Relaxed structures: amorphous Hf0.6Nd0.4O1.1N0.47 on 4H-SiC

The learned potential PET-MAD made the insulator by melting and quenching. DFT then relaxed each cell, the stacks only partly.

A periodic stack with two interfaces, and hydrogen caps where the channel is cut (C120H24Hf22N21Nd15O47Si120), relaxed in r2SCAN:
369
Lattice="9.2284 5.328 0 -9.2284 5.328 0 0 0 45.1881" pbc="T T T"
Si 1.538 2.624 0.017
Si -0.027 5.273 -0.001
Si -4.622 7.942 0.045
Si -3.092 5.307 0.088
Si -1.538 7.941 0.059
C -1.543 9.758 0.537
C 1.522 9.764 0.549
C -0.021 1.774 0.59
C -4.63 4.398 0.647
C 1.532 4.405 0.62
C 4.592 4.417 0.578
C -6.159 7.048 0.607
C -0.001 7.065 0.646
C 3.053 7.067 0.575
C 6.125 7.056 0.57
C -1.557 4.418 0.673
C -3.087 7.092 0.677
Si -0.004 1.773 2.491
Si -7.696 4.444 2.475
Si -4.62 4.431 2.523
Si -1.538 4.434 2.53
Si 1.537 4.435 2.511
Si 4.612 4.441 2.497
Si 7.692 4.444 2.475
Si -6.154 7.088 2.509
Si -3.077 7.103 2.541
Si 0.002 7.095 2.52
Si 3.072 7.095 2.496
Si 6.147 7.092 2.489
C -1.538 0.888 3.142
C 1.538 0.888 3.142
C -6.152 3.552 3.142
C -3.076 3.552 3.142
C 0 3.552 3.142
C 3.076 3.552 3.142
C 6.152 3.552 3.142
C -4.614 6.216 3.142
C -1.538 6.216 3.142
C 1.538 6.216 3.142
C 4.614 6.216 3.142
C 0 8.88 3.142
Si -1.538 0.888 5.036
Si 1.538 0.888 5.036
Si -6.152 3.552 5.036
Si -3.076 3.552 5.036
Si 0 3.552 5.036
Si 3.076 3.552 5.036
Si 6.152 3.552 5.036
Si -4.614 6.216 5.036
Si -1.538 6.216 5.036
Si 1.538 6.216 5.036
Si 4.614 6.216 5.036
Si 0 8.88 5.036
C -3.076 1.776 5.666
C 0 1.776 5.666
C 3.076 1.776 5.666
C -7.69 4.44 5.666
C -4.614 4.44 5.666
C -1.538 4.44 5.666
C 1.538 4.44 5.666
C 4.614 4.44 5.666
C 7.69 4.44 5.666
C -3.076 7.104 5.666
C 0 7.104 5.666
C 3.076 7.104 5.666
Si -3.076 1.776 7.554
Si 0 1.776 7.554
Si 3.076 1.776 7.554
Si -7.69 4.44 7.554
Si -4.614 4.44 7.554
Si -1.538 4.44 7.554
Si 1.538 4.44 7.554
Si 4.614 4.44 7.554
Si 7.69 4.44 7.554
Si -3.076 7.104 7.554
Si 0 7.104 7.554
Si 3.076 7.104 7.554
C 0 0 8.178
C -4.614 2.664 8.178
C -1.538 2.664 8.178
C 1.538 2.664 8.178
C 4.614 2.664 8.178
C -6.152 5.328 8.178
C -3.076 5.328 8.178
C 0 5.328 8.178
C 3.076 5.328 8.178
C 6.152 5.328 8.178
C -1.538 7.992 8.178
C 1.538 7.992 8.178
Si 0 0 10.071
Si -4.614 2.664 10.071
Si -1.538 2.664 10.071
Si 1.538 2.664 10.071
Si 4.614 2.664 10.071
Si -6.152 5.328 10.071
Si -3.076 5.328 10.071
Si 0 5.328 10.071
Si 3.076 5.328 10.071
Si 6.152 5.328 10.071
Si -1.538 7.992 10.071
Si 1.538 7.992 10.071
C -3.076 1.776 10.702
C 0 1.776 10.702
C 3.076 1.776 10.702
C -7.69 4.44 10.702
C -4.614 4.44 10.702
C -1.538 4.44 10.702
C 1.538 4.44 10.702
C 4.614 4.44 10.702
C 7.69 4.44 10.702
C -3.076 7.104 10.702
C 0 7.104 10.702
C 3.076 7.104 10.702
H -3.076 1.776 11.772
H 0 1.776 11.772
H 3.076 1.776 11.772
H -7.69 4.44 11.772
H -4.614 4.44 11.772
H -1.538 4.44 11.772
H 1.538 4.44 11.772
H 4.614 4.44 11.772
H 7.69 4.44 11.772
H -3.076 7.104 11.772
H 0 7.104 11.772
H 3.076 7.104 11.772
H -3.076 1.776 15.632
H 0 1.776 15.632
H 3.076 1.776 15.632
H -7.69 4.44 15.632
H -4.614 4.44 15.632
H -1.538 4.44 15.632
H 1.538 4.44 15.632
H 4.614 4.44 15.632
H 7.69 4.44 15.632
H -3.076 7.104 15.632
H 0 7.104 15.632
H 3.076 7.104 15.632
C -3.076 1.776 16.702
C 0 1.776 16.702
C 3.076 1.776 16.702
C -7.69 4.44 16.702
C -4.614 4.44 16.702
C -1.538 4.44 16.702
C 1.538 4.44 16.702
C 4.614 4.44 16.702
C 7.69 4.44 16.702
C -3.076 7.104 16.702
C 0 7.104 16.702
C 3.076 7.104 16.702
Si 0 0 17.333
Si -4.614 2.664 17.333
Si -1.538 2.664 17.333
Si 1.538 2.664 17.333
Si 4.614 2.664 17.333
Si -6.152 5.328 17.333
Si -3.076 5.328 17.333
Si 0 5.328 17.333
Si 3.076 5.328 17.333
Si 6.152 5.328 17.333
Si -1.538 7.992 17.333
Si 1.538 7.992 17.333
C 0 0 19.227
C -4.614 2.664 19.227
C -1.538 2.664 19.227
C 1.538 2.664 19.227
C 4.614 2.664 19.227
C -6.152 5.328 19.227
C -3.076 5.328 19.227
C 0 5.328 19.227
C 3.076 5.328 19.227
C 6.152 5.328 19.227
C -1.538 7.992 19.227
C 1.538 7.992 19.227
Si -3.076 1.776 19.85
Si 0 1.776 19.85
Si 3.076 1.776 19.85
Si -7.69 4.44 19.85
Si -4.614 4.44 19.85
Si -1.538 4.44 19.85
Si 1.538 4.44 19.85
Si 4.614 4.44 19.85
Si 7.69 4.44 19.85
Si -3.076 7.104 19.85
Si 0 7.104 19.85
Si 3.076 7.104 19.85
C -3.076 1.776 21.738
C 0 1.776 21.738
C 3.076 1.776 21.738
C -7.69 4.44 21.738
C -4.614 4.44 21.738
C -1.538 4.44 21.738
C 1.538 4.44 21.738
C 4.614 4.44 21.738
C 7.69 4.44 21.738
C -3.076 7.104 21.738
C 0 7.104 21.738
C 3.076 7.104 21.738
Si -1.538 0.888 22.369
Si 1.538 0.888 22.369
Si -6.152 3.552 22.369
Si -3.076 3.552 22.369
Si 0 3.552 22.369
Si 3.076 3.552 22.369
Si 6.152 3.552 22.369
Si -4.614 6.216 22.369
Si -1.538 6.216 22.369
Si 1.538 6.216 22.369
Si 4.614 6.216 22.369
Si 0 8.88 22.369
C -1.538 0.888 24.262
C 1.538 0.888 24.262
C -6.152 3.552 24.262
C -3.076 3.552 24.262
C 0 3.552 24.262
C 3.076 3.552 24.262
C 6.152 3.552 24.262
C -4.614 6.216 24.262
C -1.538 6.216 24.262
C 1.538 6.216 24.262
C 4.614 6.216 24.262
C 0 8.88 24.262
Si -3.071 1.797 24.896
Si 0.002 1.78 24.889
Si -7.679 4.438 24.877
Si -4.61 4.439 24.922
Si -1.542 4.444 24.905
Si 1.539 4.442 24.903
Si 4.62 4.436 24.908
Si -6.158 7.097 24.886
Si -3.074 7.098 24.902
Si -0.011 7.12 24.919
Si 3.077 7.106 24.923
Si -1.533 9.769 24.862
C 7.709 4.479 26.715
C -3.057 1.847 26.78
C 0.019 1.788 26.773
C 3.054 1.77 26.756
C -7.655 4.44 26.757
C -4.6 4.448 26.836
C -1.532 4.476 26.81
C 1.541 4.455 26.797
C -3.082 7.102 26.792
C -0.035 7.169 26.836
C 4.648 4.437 26.87
C 3.082 7.112 26.859
Si -9.191 5.322 27.291
Si 6.23 5.412 27.309
Si -1.478 2.71 27.444
Si -6.139 5.339 27.448
Si 3.073 5.316 27.437
Si 0.004 5.383 27.394
Si -4.644 7.918 27.374
Si 1.522 8.022 27.416
Si -4.587 2.682 27.544
Si 1.549 2.666 27.452
Si -3.074 5.35 27.456
Si -1.633 8.103 27.52
O 0.107 10.555 28.944
O 0.005 5.467 29.023
O 6.427 5.616 28.952
O -4.787 7.712 29.02
O 1.566 2.677 29.065
O 3.117 5.277 29.111
O 1.548 8.117 29.123
N -1.349 2.753 29.195
N -6.143 5.337 29.18
O -3.114 5.34 29.166
N -1.968 8.34 29.174
N -4.551 2.651 29.286
Hf -1.296 0.984 30.092
Nd 5.223 4.119 30.117
Hf -7.584 4.642 30.309
Hf 3.075 7.05 30.26
Hf -2.96 3.557 30.41
Hf -4.788 6.173 30.519
Nd -0.982 6.885 30.524
Nd 0.764 4.03 30.643
O 0.247 0.477 31.374
O 1.358 6.188 31.374
N -2.463 1.793 31.617
O -1.35 4.765 31.566
O 4.134 5.835 31.625
O -3.816 7.708 31.675
N 2.566 8.55 31.654
N -3.993 4.674 31.811
N -6.314 6.148 32.042
O -0.454 7.946 32.682
Hf 5.413 6.517 32.925
Hf 1.136 1.387 32.98
O 1.041 3.314 33.009
Hf -5.611 4.377 33.085
Hf 1.432 7.345 33.085
Nd -2.359 5.126 33.62
Nd -4.723 7.815 33.72
O 5.924 4.755 33.788
Hf -1.463 9.224 33.888
O -0.355 0.424 34.003
O -4.487 2.684 34.061
N 2.004 9.009 34.33
O -4.55 5.678 34.524
O -2.47 7.439 34.477
N 1.825 6.102 34.723
O 2.025 1.447 34.878
Nd 1.29 3.981 35.48
Hf -8.178 5.025 35.526
N -0.762 9.309 35.732
O -1.194 4.691 35.829
Nd 3.124 7.532 36.059
O 3.318 3.35 36.571
Nd -1.047 7.226 36.651
Nd -5.259 6.232 36.837
O -6.715 4.437 36.917
Nd 7.36 5.729 37.024
O 0.346 0.838 37.315
O 5.236 6.672 37.287
Hf -1.824 4.243 37.727
O 1.086 7.341 37.675
N -3.724 4.83 37.972
N 0.976 3.952 38.152
O -1.137 9.176 38.316
O -1.604 2.353 38.529
Hf 3.208 3.58 38.587
N -4.11 7.786 38.556
N -1.252 5.915 38.739
Nd 1.175 9.542 38.795
O 2.394 1.675 38.998
Hf 0.92 5.804 39.027
Hf 0.403 2.14 39.051
N 3.11 5.684 39.127
Hf 4.861 6.63 39.282
Hf -2.674 8.84 39.497
Hf -3.443 5.968 39.659
O 0.118 0.381 40.318
N 5.879 5.204 40.325
O -4.442 2.628 40.815
O 1.789 8.772 40.807
O -5.049 5.599 40.886
O 0.396 2.872 41.035
O 0.94 5.86 41.048
O -2.553 4.759 41.104
O 3.264 3.515 41.225
N -2.621 7.735 41.164
Nd -7.074 6.426 41.782
Nd -1.606 1.385 41.886
Nd 2.892 7.093 41.938
Hf 5.067 3.759 42.142
Nd -0.094 8.932 42.132
Hf 1.293 4.229 42.312
Hf -4.281 4.328 42.282
Hf -1.666 6.021 42.469
N -0.009 0.168 43.281
O 2.958 5.197 43.437
O 6.033 5.166 43.38
O -5.965 5.186 43.457
N -0.061 5.186 43.47
O 1.456 7.961 43.528
O 4.496 8.027 43.509
O 1.634 2.64 43.55
O -1.707 2.72 43.556
N -3.113 5.347 43.578
O -1.501 7.775 43.604
O -4.607 7.924 43.591
Si -0.009 0.035 45.02
Si -6.131 5.268 45.127
Si 3.039 5.28 45.135
Si 6.124 5.278 45.085
Si -1.576 2.671 45.17
Si 1.504 7.97 45.176
Si 4.59 7.966 45.174

A periodic stack with two interfaces, and hydrogen caps where the channel is cut (C120H24Hf22N21Nd15O47Si120), relaxed in r2SCAN:
369
Lattice="9.2284 5.328 0 -9.2284 5.328 0 0 0 45.2852" pbc="T T T"
Si 1.566 2.691 0.019
Si -3.086 5.276 0.036
Si 1.521 8.007 0.002
Si 0.008 10.644 0.016
Si -4.615 7.964 0.42
C -3.06 1.779 0.529
C 0.054 1.754 0.632
C -4.639 4.435 0.613
C -1.527 4.399 0.562
C 4.61 4.438 0.598
C 7.677 4.448 0.604
C 1.534 4.453 0.62
C -0.017 7.097 0.591
C 3.087 7.113 0.567
C 1.53 9.756 0.649
C -6.156 7.086 0.676
C -3.068 7.074 0.665
Si -3.065 1.782 2.449
Si 0.003 1.775 2.5
Si -4.619 4.428 2.499
Si -1.532 4.421 2.466
Si 1.527 4.448 2.499
Si 4.612 4.449 2.546
Si 7.694 4.447 2.496
Si -0.001 7.101 2.484
Si 3.077 7.109 2.48
Si 1.537 9.761 2.518
Si -6.16 7.094 2.571
Si -3.066 7.093 2.568
C -1.538 0.888 3.142
C 1.538 0.888 3.142
C -6.152 3.552 3.142
C -3.076 3.552 3.142
C 0 3.552 3.142
C 3.076 3.552 3.142
C 6.152 3.552 3.142
C -4.614 6.216 3.142
C -1.538 6.216 3.142
C 1.538 6.216 3.142
C 4.614 6.216 3.142
C 0 8.88 3.142
Si -1.538 0.888 5.036
Si 1.538 0.888 5.036
Si -6.152 3.552 5.036
Si -3.076 3.552 5.036
Si 0 3.552 5.036
Si 3.076 3.552 5.036
Si 6.152 3.552 5.036
Si -4.614 6.216 5.036
Si -1.538 6.216 5.036
Si 1.538 6.216 5.036
Si 4.614 6.216 5.036
Si 0 8.88 5.036
C -3.076 1.776 5.666
C 0 1.776 5.666
C 3.076 1.776 5.666
C -7.69 4.44 5.666
C -4.614 4.44 5.666
C -1.538 4.44 5.666
C 1.538 4.44 5.666
C 4.614 4.44 5.666
C 7.69 4.44 5.666
C -3.076 7.104 5.666
C 0 7.104 5.666
C 3.076 7.104 5.666
Si -3.076 1.776 7.554
Si 0 1.776 7.554
Si 3.076 1.776 7.554
Si -7.69 4.44 7.554
Si -4.614 4.44 7.554
Si -1.538 4.44 7.554
Si 1.538 4.44 7.554
Si 4.614 4.44 7.554
Si 7.69 4.44 7.554
Si -3.076 7.104 7.554
Si 0 7.104 7.554
Si 3.076 7.104 7.554
C 0 0 8.178
C -4.614 2.664 8.178
C -1.538 2.664 8.178
C 1.538 2.664 8.178
C 4.614 2.664 8.178
C -6.152 5.328 8.178
C -3.076 5.328 8.178
C 0 5.328 8.178
C 3.076 5.328 8.178
C 6.152 5.328 8.178
C -1.538 7.992 8.178
C 1.538 7.992 8.178
Si 0 0 10.071
Si -4.614 2.664 10.071
Si -1.538 2.664 10.071
Si 1.538 2.664 10.071
Si 4.614 2.664 10.071
Si -6.152 5.328 10.071
Si -3.076 5.328 10.071
Si 0 5.328 10.071
Si 3.076 5.328 10.071
Si 6.152 5.328 10.071
Si -1.538 7.992 10.071
Si 1.538 7.992 10.071
C -3.076 1.776 10.702
C 0 1.776 10.702
C 3.076 1.776 10.702
C -7.69 4.44 10.702
C -4.614 4.44 10.702
C -1.538 4.44 10.702
C 1.538 4.44 10.702
C 4.614 4.44 10.702
C 7.69 4.44 10.702
C -3.076 7.104 10.702
C 0 7.104 10.702
C 3.076 7.104 10.702
H -3.076 1.776 11.772
H 0 1.776 11.772
H 3.076 1.776 11.772
H -7.69 4.44 11.772
H -4.614 4.44 11.772
H -1.538 4.44 11.772
H 1.538 4.44 11.772
H 4.614 4.44 11.772
H 7.69 4.44 11.772
H -3.076 7.104 11.772
H 0 7.104 11.772
H 3.076 7.104 11.772
H -3.076 1.776 15.632
H 0 1.776 15.632
H 3.076 1.776 15.632
H -7.69 4.44 15.632
H -4.614 4.44 15.632
H -1.538 4.44 15.632
H 1.538 4.44 15.632
H 4.614 4.44 15.632
H 7.69 4.44 15.632
H -3.076 7.104 15.632
H 0 7.104 15.632
H 3.076 7.104 15.632
C -3.076 1.776 16.702
C 0 1.776 16.702
C 3.076 1.776 16.702
C -7.69 4.44 16.702
C -4.614 4.44 16.702
C -1.538 4.44 16.702
C 1.538 4.44 16.702
C 4.614 4.44 16.702
C 7.69 4.44 16.702
C -3.076 7.104 16.702
C 0 7.104 16.702
C 3.076 7.104 16.702
Si 0 0 17.333
Si -4.614 2.664 17.333
Si -1.538 2.664 17.333
Si 1.538 2.664 17.333
Si 4.614 2.664 17.333
Si -6.152 5.328 17.333
Si -3.076 5.328 17.333
Si 0 5.328 17.333
Si 3.076 5.328 17.333
Si 6.152 5.328 17.333
Si -1.538 7.992 17.333
Si 1.538 7.992 17.333
C 0 0 19.227
C -4.614 2.664 19.227
C -1.538 2.664 19.227
C 1.538 2.664 19.227
C 4.614 2.664 19.227
C -6.152 5.328 19.227
C -3.076 5.328 19.227
C 0 5.328 19.227
C 3.076 5.328 19.227
C 6.152 5.328 19.227
C -1.538 7.992 19.227
C 1.538 7.992 19.227
Si -3.076 1.776 19.85
Si 0 1.776 19.85
Si 3.076 1.776 19.85
Si -7.69 4.44 19.85
Si -4.614 4.44 19.85
Si -1.538 4.44 19.85
Si 1.538 4.44 19.85
Si 4.614 4.44 19.85
Si 7.69 4.44 19.85
Si -3.076 7.104 19.85
Si 0 7.104 19.85
Si 3.076 7.104 19.85
C -3.076 1.776 21.738
C 0 1.776 21.738
C 3.076 1.776 21.738
C -7.69 4.44 21.738
C -4.614 4.44 21.738
C -1.538 4.44 21.738
C 1.538 4.44 21.738
C 4.614 4.44 21.738
C 7.69 4.44 21.738
C -3.076 7.104 21.738
C 0 7.104 21.738
C 3.076 7.104 21.738
Si -1.538 0.888 22.369
Si 1.538 0.888 22.369
Si -6.152 3.552 22.369
Si -3.076 3.552 22.369
Si 0 3.552 22.369
Si 3.076 3.552 22.369
Si 6.152 3.552 22.369
Si -4.614 6.216 22.369
Si -1.538 6.216 22.369
Si 1.538 6.216 22.369
Si 4.614 6.216 22.369
Si 0 8.88 22.369
C -1.538 0.888 24.262
C 1.538 0.888 24.262
C -6.152 3.552 24.262
C -3.076 3.552 24.262
C 0 3.552 24.262
C 3.076 3.552 24.262
C 6.152 3.552 24.262
C -4.614 6.216 24.262
C -1.538 6.216 24.262
C 1.538 6.216 24.262
C 4.614 6.216 24.262
C 0 8.88 24.262
Si 4.611 4.455 24.847
Si -3.074 1.779 24.885
Si -0.003 1.78 24.898
Si 3.064 1.773 24.864
Si -7.684 4.436 24.906
Si -4.618 4.43 24.916
Si -1.537 4.436 24.919
Si 1.524 4.441 24.928
Si -3.062 7.106 24.87
Si 0 7.106 24.948
Si 3.073 7.102 24.903
Si -1.529 9.764 24.892
C -3.075 1.778 26.747
C 4.607 4.473 26.744
C 0.002 1.773 26.778
C 3.059 1.785 26.813
C -4.62 4.437 26.822
C -1.548 4.44 26.811
C 1.511 4.429 26.829
C -7.676 4.453 26.786
C -3.067 7.121 26.822
C 3.083 7.099 26.768
C -1.528 9.765 26.759
C -0.009 7.109 26.868
Si 4.607 2.701 27.016
Si -1.548 2.642 27.42
Si -3.08 5.322 27.432
Si 6.182 5.339 27.368
Si 4.626 7.959 27.399
Si 0.002 10.65 27.367
Si 1.499 2.667 27.465
Si -6.154 5.33 27.488
Si -0.023 5.309 27.543
Si 3.041 5.333 27.468
Si 1.576 8.003 27.451
Si -1.535 8.05 27.555
O -1.55 2.582 29.032
O 9.217 5.325 29.023
N 6.191 5.35 29.045
O 1.491 2.511 29.122
N 3.108 5.272 29.134
O -3.102 5.45 29.056
O 4.642 7.883 29.071
N -6.176 5.435 29.212
N 1.685 8.054 29.156
N -0.057 5.297 29.281
N -1.569 8.155 29.291
Hf 0.136 7.151 30.058
Hf 4.68 5.914 30.197
Hf -6.001 3.628 30.289
Hf 1.38 0.798 30.414
Hf 7.63 4.74 30.353
Nd -4.386 6.929 30.396
Nd -1.973 4.039 30.552
Nd 1.747 4.284 30.771
O 4.375 3.861 31.035
O -4.5 4.828 31.359
O -0.323 0.664 31.456
O -7.387 4.326 31.597
O 3.937 7.445 31.611
O 2.403 2.039 31.693
O 0.96 6.446 31.726
N 6.228 5.729 31.809
O -1.606 8.812 32.103
O -0.207 3.799 32.163
Hf 5.492 3.952 32.706
N -3.61 7.101 32.807
O -2.811 3.546 32.893
Hf 5.329 7.002 33.168
Hf -4.186 5.158 33.328
Nd 2.027 7.642 33.3
N 4.078 5.306 33.545
Nd 8.595 5.115 33.555
Hf 2.384 2.007 33.781
Hf -0.989 3.086 33.836
O -5.939 5.66 34.218
O -5.053 3.024 34.326
N 0.517 1.776 34.357
Hf -1.928 7.485 34.436
O -2.255 1.431 34.47
O 0.042 8.346 34.511
N 6.582 3.936 34.839
O -3.152 5.767 35.013
Hf 3.317 4.984 35.344
N 1.977 6.496 35.434
N 2.836 2.96 35.546
O -0.889 4.091 35.523
Hf 6.601 5.445 36.328
O -1.122 6.873 36.339
Hf 3.818 7.949 36.344
O 2.226 9.293 36.273
Hf 0.784 7.827 36.51
Nd -5.52 5.935 36.621
N 4.653 5.994 36.561
Nd 0.663 2.743 36.739
Hf -2.274 5.128 36.742
O -0.971 1.067 37.087
N -3.999 3.837 37.18
O -3.515 6.432 37.8
O 2.526 7.278 37.946
O 6.491 4.563 38.125
O 2.122 1.228 38.17
O -1.457 4.221 38.385
O -0.007 8.686 38.365
O 1.708 4.045 38.687
Nd 4.05 5.592 38.945
Hf -3.397 3.535 39.247
Nd 8.454 5.584 39.241
Nd -2.467 7.855 39.209
Hf 2.441 2.43 39.695
O 5.996 6.958 39.677
Nd 1.782 8.296 39.835
O 4.255 3.541 39.916
O -5.198 3.835 40.078
Nd -0.097 4.457 40.182
N 0.499 2.281 40.582
O 2.491 6.188 40.761
O -2.443 4.152 40.976
O 7.222 4.409 41.052
O 0.834 10.16 41.095
N -3.277 6.893 41.257
N -0.129 7.211 41.285
O -6.267 6.944 41.491
Nd -4.812 5.119 41.995
Nd 5.091 3.468 42.139
Nd -2.871 1.876 42.245
Hf -0.511 9.066 42.24
Hf 1.055 1.385 42.4
Hf -1.729 6.274 42.458
Hf 1.58 6.333 42.587
N -1.113 2.374 43.429
N 0.026 5.368 43.439
O -4.539 2.838 43.527
O 5.995 5.253 43.578
O 3.05 5.357 43.612
N -1.771 8 43.561
O 1.462 8.04 43.613
O 0.064 10.541 43.64
O 1.781 2.693 43.702
O -6.345 5.443 43.675
O -3.128 5.379 43.696
Si -1.425 2.598 45.083
Si -4.597 2.689 45.166
Si -0.009 5.3 45.167
Si 6.155 5.332 45.201
Si -6.187 5.315 45.275
Si 3.055 5.329 45.252
Si -1.564 8.004 45.257
